Relaxed structures from a DFT study of the Σ3 (11 11 -1)/(115)[1-10] asymmetric tilt grain boundary in fcc Ir

They can include metastable forms and reference structures, such as a clean host or a free molecule. Learned potentials proposed many of the starting structures, and made any amorphous part.

One form of the boundary (Ir141), relaxed in r2SCAN:
141
Lattice="2.7188 0 0 1.3594 21.191 0.0024 -1.3594 -2.2665 35.1469" pbc="T T T"
Ir 3.399 12.526 0.098
Ir 3.399 16.389 0.309
Ir 3.399 20.21 0.619
Ir 2.039 2.804 0.9
Ir 2.039 6.631 1.16
Ir 2.039 10.511 1.335
Ir 2.039 14.373 1.527
Ir 2.039 18.21 1.821
Ir 0.68 0.85 2.157
Ir 0.68 4.616 2.432
Ir 0.68 8.476 2.575
Ir 3.399 12.362 2.776
Ir 3.399 16.192 3.023
Ir 3.399 20.034 3.348
Ir 2.039 2.667 3.699
Ir 2.039 6.436 3.881
Ir 2.039 10.351 3.985
Ir 2.039 14.186 4.24
Ir 2.039 18.004 4.523
Ir 0.68 0.657 4.894
Ir 0.68 8.316 5.187
Ir 0.68 4.502 5.264
Ir 0.68 12.174 5.44
Ir 3.399 15.994 5.736
Ir 3.399 19.797 6.04
Ir 2.039 2.471 6.456
Ir 2.039 10.136 6.643
Ir 2.039 13.977 6.925
Ir 2.039 7.434 7.23
Ir 2.039 17.803 7.253
Ir 0.68 0.407 7.581
Ir 2.039 4.846 7.693
Ir 0.68 11.929 8.109
Ir 3.399 15.77 8.425
Ir 0.68 9.208 8.758
Ir 3.399 19.593 8.787
Ir 2.039 2.055 9.18
Ir 0.68 6.566 9.348
Ir 2.039 13.69 9.599
Ir 2.039 17.552 9.933
Ir 0.68 4.065 10.021
Ir 2.039 10.996 10.25
Ir 0.68 0.158 10.47
Ir 2.039 8.38 10.924
Ir 0.68 15.458 11.092
Ir 3.399 19.312 11.472
Ir 2.039 5.774 11.605
Ir 0.68 12.803 11.765
Ir 2.039 3.045 12.143
Ir 0.68 10.182 12.44
Ir 2.039 17.231 12.585
Ir 2.039 0.412 12.91
Ir 0.68 7.563 13.116
Ir 2.039 14.59 13.274
Ir 0.68 4.87 13.739
Ir 2.039 11.985 13.95
Ir 3.399 18.991 14.054
Ir 0.68 2.241 14.385
Ir 2.039 9.367 14.636
Ir 0.68 16.388 14.763
Ir 0.68 -0.305 15.26
Ir 2.039 6.695 15.273
Ir 0.68 13.792 15.463
Ir 2.039 4.072 15.942
Ir 0.68 11.183 16.155
Ir 2.039 18.21 16.221
Ir 2.039 1.501 16.708
Ir 0.68 8.543 16.808
Ir 2.039 15.607 16.967
Ir 0.68 5.914 17.472
Ir -0.68 -1.131 17.574
Ir 2.039 13.015 17.676
Ir 0.68 3.322 18.18
Ir 2.039 10.386 18.34
Ir 0.68 17.427 18.439
Ir 0.68 0.718 18.926
Ir 2.039 7.745 18.993
Ir 0.68 14.856 19.205
Ir 2.039 5.136 19.684
Ir 0.68 12.234 19.874
Ir 2.039 19.233 19.887
Ir 2.039 2.54 20.385
Ir 0.68 9.562 20.511
Ir 2.039 16.688 20.762
Ir -0.68 -0.063 21.093
Ir 0.68 6.943 21.197
Ir 2.039 14.058 21.409
Ir 0.68 4.339 21.873
Ir 2.039 11.366 22.031
Ir 0.68 18.516 22.237
Ir 0.68 1.698 22.562
Ir 2.039 8.747 22.707
Ir 0.68 15.884 23.005
Ir 2.039 6.126 23.382
Ir 0.68 13.155 23.543
Ir -0.68 -0.384 23.675
Ir 2.039 3.471 24.055
Ir 0.68 10.548 24.223
Ir 2.039 18.771 24.677
Ir 0.68 7.932 24.897
Ir 2.039 14.863 25.126
Ir 0.68 1.376 25.214
Ir 0.68 5.238 25.548
Ir 2.039 12.362 25.799
Ir 0.68 16.874 25.967
Ir -0.68 -0.665 26.36
Ir 2.039 9.72 26.389
Ir -0.68 3.158 26.722
Ir 2.039 7 27.038
Ir 0.68 14.082 27.454
Ir 2.039 18.522 27.567
Ir 0.68 1.125 27.894
Ir 0.68 11.494 27.917
Ir 0.68 4.951 28.222
Ir 0.68 8.793 28.504
Ir 0.68 16.458 28.691
Ir -0.68 -0.868 29.107
Ir -0.68 2.934 29.411
Ir 2.039 6.755 29.707
Ir 2.039 14.427 29.884
Ir 2.039 10.613 29.96
Ir 2.039 18.272 30.254
Ir 0.68 0.925 30.624
Ir 0.68 4.742 30.907
Ir 0.68 8.578 31.162
Ir 0.68 12.492 31.266
Ir 0.68 16.261 31.448
Ir -0.68 -1.105 31.8
Ir -0.68 2.737 32.124
Ir -0.68 6.567 32.371
Ir 2.039 10.452 32.572
Ir 2.039 14.312 32.715
Ir 2.039 18.078 32.99
Ir 0.68 0.718 33.326
Ir 0.68 4.556 33.62
Ir 0.68 8.418 33.812
Ir 0.68 12.297 33.987
Ir 0.68 16.125 34.247
Ir -0.68 -1.281 34.528
Ir -0.68 2.54 34.838
Ir -0.68 6.403 35.049

One form of the boundary (Ir149), relaxed in r2SCAN:
149
Lattice="2.7188 0 0 1.3594 21.191 -0.0017 0 7.353 37.1667" pbc="T T T"
Ir 1.359 0 0
Ir 1.359 3.866 0.242
Ir 1.359 7.719 0.49
Ir 1.359 11.5 0.747
Ir 1.359 15.297 1.002
Ir 1.359 19.166 1.212
Ir 2.719 1.848 1.461
Ir 2.719 5.705 1.7
Ir 2.719 9.551 2.018
Ir 2.719 13.301 2.279
Ir 2.719 17.135 2.445
Ir 2.719 21.015 2.673
Ir 1.359 3.682 2.933
Ir 1.359 7.529 3.214
Ir 1.359 11.366 3.559
Ir 1.359 15.112 3.738
Ir 1.359 19.003 3.874
Ir 2.719 1.661 4.144
Ir 2.719 5.499 4.408
Ir 2.719 9.346 4.741
Ir 2.719 13.2 5.135
Ir 2.719 16.965 5.08
Ir 2.719 20.834 5.338
Ir 1.359 3.483 5.628
Ir 1.359 7.298 5.901
Ir 1.359 11.162 6.294
Ir 1.359 18.794 6.539
Ir 2.719 1.462 6.819
Ir 2.719 5.307 7.128
Ir 1.359 16.095 7.141
Ir 2.719 9.099 7.432
Ir 1.359 13.501 7.615
Ir 2.719 20.602 8.007
Ir 1.359 3.271 8.308
Ir 1.359 7.111 8.642
Ir 2.719 17.878 8.664
Ir 1.359 10.798 8.977
Ir 2.719 15.238 9.272
Ir 1.359 22.379 9.492
Ir 2.719 5.075 9.798
Ir 2.719 12.736 9.982
Ir 1.359 19.681 10.15
Ir 2.719 8.905 10.299
Ir 1.359 17.071 10.84
Ir 1.359 2.976 10.967
Ir 1.359 6.874 11.316
Ir 1.359 14.481 11.544
Ir 2.719 21.495 11.658
Ir 1.359 11.809 12.138
Ir 2.719 18.873 12.349
Ir 2.719 4.778 12.432
Ir 1.359 9.172 12.777
Ir 2.719 16.268 13.052
Ir 1.359 23.3 13.143
Ir 2.719 13.609 13.706
Ir 1.359 20.681 13.846
Ir 1.359 6.571 13.881
Ir 2.719 10.981 14.342
Ir 1.359 3.936 14.592
Ir 1.359 18.066 14.562
Ir 2.719 8.449 15.137
Ir 1.359 15.421 15.234
Ir 2.719 22.498 15.328
Ir 1.359 12.817 15.925
Ir 2.719 5.787 16.024
Ir 2.719 19.874 16.064
Ir 1.359 10.251 16.659
Ir 2.719 17.255 16.763
Ir 1.359 24.336 16.772
Ir 1.359 7.651 17.412
Ir 2.719 14.649 17.461
Ir 1.359 21.701 17.538
Ir 1.359 4.992 18.202
Ir 2.719 12.068 18.179
Ir 1.359 19.076 18.277
Ir 2.719 9.465 18.89
Ir 1.359 16.474 18.988
Ir 2.719 23.549 18.965
Ir 2.719 6.84 19.629
Ir 1.359 13.892 19.706
Ir 2.719 20.89 19.756
Ir 2.719 4.205 20.395
Ir 1.359 11.286 20.405
Ir 2.719 18.29 20.508
Ir 1.359 8.667 21.103
Ir 1.359 22.755 21.143
Ir 2.719 15.724 21.243
Ir 1.359 6.043 21.839
Ir 2.719 13.12 21.933
Ir 1.359 20.092 22.03
Ir 2.719 10.476 22.605
Ir 2.719 24.605 22.575
Ir 1.359 17.56 22.825
Ir 2.719 7.86 23.321
Ir 2.719 21.97 23.287
Ir 1.359 14.932 23.462
Ir 2.719 5.241 24.025
Ir 1.359 12.273 24.115
Ir 2.719 19.369 24.391
Ir 1.359 23.763 24.735
Ir 1.359 9.668 24.818
Ir 2.719 16.732 25.03
Ir 1.359 7.046 25.51
Ir 2.719 14.061 25.624
Ir 2.719 21.667 25.851
Ir 2.719 25.565 26.2
Ir 2.719 11.47 26.328
Ir 1.359 19.636 26.868
Ir 2.719 8.86 27.017
Ir 1.359 15.805 27.185
Ir 1.359 23.466 27.369
Ir 2.719 6.162 27.675
Ir 1.359 13.303 27.896
Ir 2.719 17.743 28.19
Ir 1.359 10.663 28.504
Ir 2.719 21.43 28.525
Ir 2.719 25.27 28.86
Ir 1.359 7.939 29.16
Ir 2.719 15.04 29.552
Ir 1.359 19.442 29.735
Ir 2.719 12.446 30.026
Ir 1.359 23.234 30.04
Ir 1.359 27.079 30.348
Ir 2.719 9.747 30.628
Ir 2.719 17.379 30.873
Ir 2.719 21.243 31.266
Ir 2.719 25.058 31.539
Ir 1.359 7.707 31.83
Ir 1.359 15.341 32.032
Ir 1.359 11.576 32.087
Ir 1.359 19.195 32.426
Ir 1.359 23.042 32.759
Ir 1.359 26.88 33.023
Ir 2.719 9.538 33.293
Ir 2.719 13.43 33.429
Ir 2.719 17.175 33.608
Ir 2.719 21.012 33.954
Ir 2.719 24.859 34.234
Ir 1.359 7.526 34.494
Ir 1.359 11.406 34.722
Ir 1.359 15.24 34.888
Ir 1.359 18.99 35.149
Ir 1.359 22.836 35.467
Ir 1.359 26.693 35.706
Ir 2.719 9.375 35.955
Ir 2.719 13.244 36.165
Ir 2.719 17.041 36.42
Ir 2.719 20.822 36.677
Ir 2.719 24.675 36.925

One form of the boundary (Ir138), relaxed in r2SCAN:
138
Lattice="2.7188 0 0 1.3594 21.191 0.0018 0 -6.5242 34.4758" pbc="T T T"
Ir 3.399 12.5 0.131
Ir 3.399 16.333 0.415
Ir 3.399 20.19 0.627
Ir 2.039 2.839 0.809
Ir 2.039 6.684 1.079
Ir 2.039 10.524 1.369
Ir 2.039 14.324 1.62
Ir 2.039 18.164 1.887
Ir 0.68 0.835 2.07
Ir 0.68 4.673 2.293
Ir 0.68 8.516 2.58
Ir 3.399 12.363 2.893
Ir 3.399 16.149 3.145
Ir 3.399 20.002 3.319
Ir 2.039 2.674 3.524
Ir 2.039 6.5 3.778
Ir 2.039 10.341 4.094
Ir 2.039 14.193 4.373
Ir 2.039 17.962 4.601
Ir 0.68 0.667 4.741
Ir 0.68 4.507 5.006
Ir 0.68 8.314 5.27
Ir 3.399 12.159 5.591
Ir 3.399 16.026 5.973
Ir 3.399 19.811 5.952
Ir 2.039 2.499 6.204
Ir 2.039 6.335 6.512
Ir 2.039 10.104 6.803
Ir 2.039 13.987 7.059
Ir 0.68 0.45 7.405
Ir 0.68 4.315 7.697
Ir 0.68 8.146 8.03
Ir 2.039 18.907 8.006
Ir 3.399 11.899 8.271
Ir 2.039 16.296 8.513
Ir 2.039 2.246 8.872
Ir 2.039 6.121 9.196
Ir 2.039 -0.477 9.527
Ir 2.039 13.714 9.611
Ir 2.039 9.969 9.654
Ir 3.399 18.084 10.152
Ir 0.68 4.021 10.357
Ir 0.68 7.936 10.717
Ir 3.399 15.563 10.884
Ir 0.68 1.33 11.019
Ir 3.399 12.851 11.642
Ir 0.68 -1.286 11.71
Ir 2.039 5.826 11.833
Ir 3.399 10.23 12.155
Ir 2.039 17.335 12.425
Ir 2.039 3.151 12.524
Ir 2.039 14.687 13.1
Ir 2.039 0.537 13.221
Ir 0.68 7.59 13.299
Ir 2.039 12.003 13.785
Ir 2.039 -2.064 13.936
Ir 0.68 4.967 14.012
Ir 2.039 9.474 14.533
Ir 3.399 16.492 14.605
Ir 0.68 2.352 14.716
Ir 3.399 13.865 15.305
Ir 0.68 -0.253 15.443
Ir 2.039 6.799 15.461
Ir 0.68 -2.859 16.144
Ir 3.399 11.275 16.05
Ir 2.039 4.172 16.207
Ir 3.399 8.676 16.803
Ir 2.039 15.7 16.815
Ir 2.039 1.575 16.94
Ir 2.039 13.095 17.536
Ir 2.039 -1.03 17.661
Ir 0.68 5.994 17.673
Ir 2.039 10.498 18.27
Ir 3.399 17.529 18.333
Ir 0.68 3.395 18.426
Ir 2.039 7.871 19.015
Ir 3.399 14.923 19.033
Ir 0.68 0.805 19.171
Ir 3.399 12.318 19.76
Ir 0.68 -1.823 19.872
Ir 2.039 5.196 19.944
Ir 3.399 9.703 20.465
Ir 2.039 16.734 20.54
Ir 2.039 2.667 20.691
Ir 3.399 7.08 21.178
Ir 2.039 14.133 21.255
Ir 2.039 -0.017 21.377
Ir 2.039 11.519 21.952
Ir 2.039 -2.665 22.051
Ir 0.68 4.44 22.321
Ir 2.039 8.844 22.644
Ir 0.68 1.818 22.834
Ir 3.399 15.956 22.766
Ir 3.399 13.34 23.458
Ir 0.68 -0.893 23.592
Ir 3.399 6.733 23.76
Ir 3.399 10.649 24.119
Ir 0.68 -3.414 24.324
Ir 2.039 4.701 24.823
Ir 2.039 0.956 24.865
Ir 2.039 15.146 24.949
Ir 2.039 8.549 25.281
Ir 2.039 12.424 25.604
Ir 2.039 -1.626 25.964
Ir 0.68 2.77 26.206
Ir 3.399 6.523 26.447
Ir 2.039 -4.237 26.471
Ir 3.399 10.355 26.779
Ir 3.399 14.22 27.071
Ir 2.039 0.683 27.417
Ir 2.039 4.565 27.673
Ir 2.039 8.335 27.964
Ir 2.039 12.171 28.272
Ir 0.68 -5.141 28.524
Ir 0.68 -1.356 28.504
Ir 0.68 2.511 28.885
Ir 3.399 6.356 29.206
Ir 3.399 10.163 29.47
Ir 3.399 14.003 29.735
Ir 2.039 -3.292 29.875
Ir 2.039 0.477 30.103
Ir 2.039 4.329 30.382
Ir 2.039 8.17 30.698
Ir 2.039 11.995 30.952
Ir 0.68 -5.332 31.158
Ir 0.68 -1.48 31.331
Ir 0.68 2.307 31.583
Ir 3.399 6.154 31.897
Ir 3.399 9.997 32.183
Ir 3.399 13.835 32.407
Ir 2.039 -3.494 32.59
Ir 2.039 0.346 32.856
Ir 2.039 4.146 33.107
Ir 2.039 7.986 33.398
Ir 2.039 11.831 33.667
Ir 0.68 -5.52 33.849
Ir 0.68 -1.663 34.062
Ir 0.68 2.169 34.346
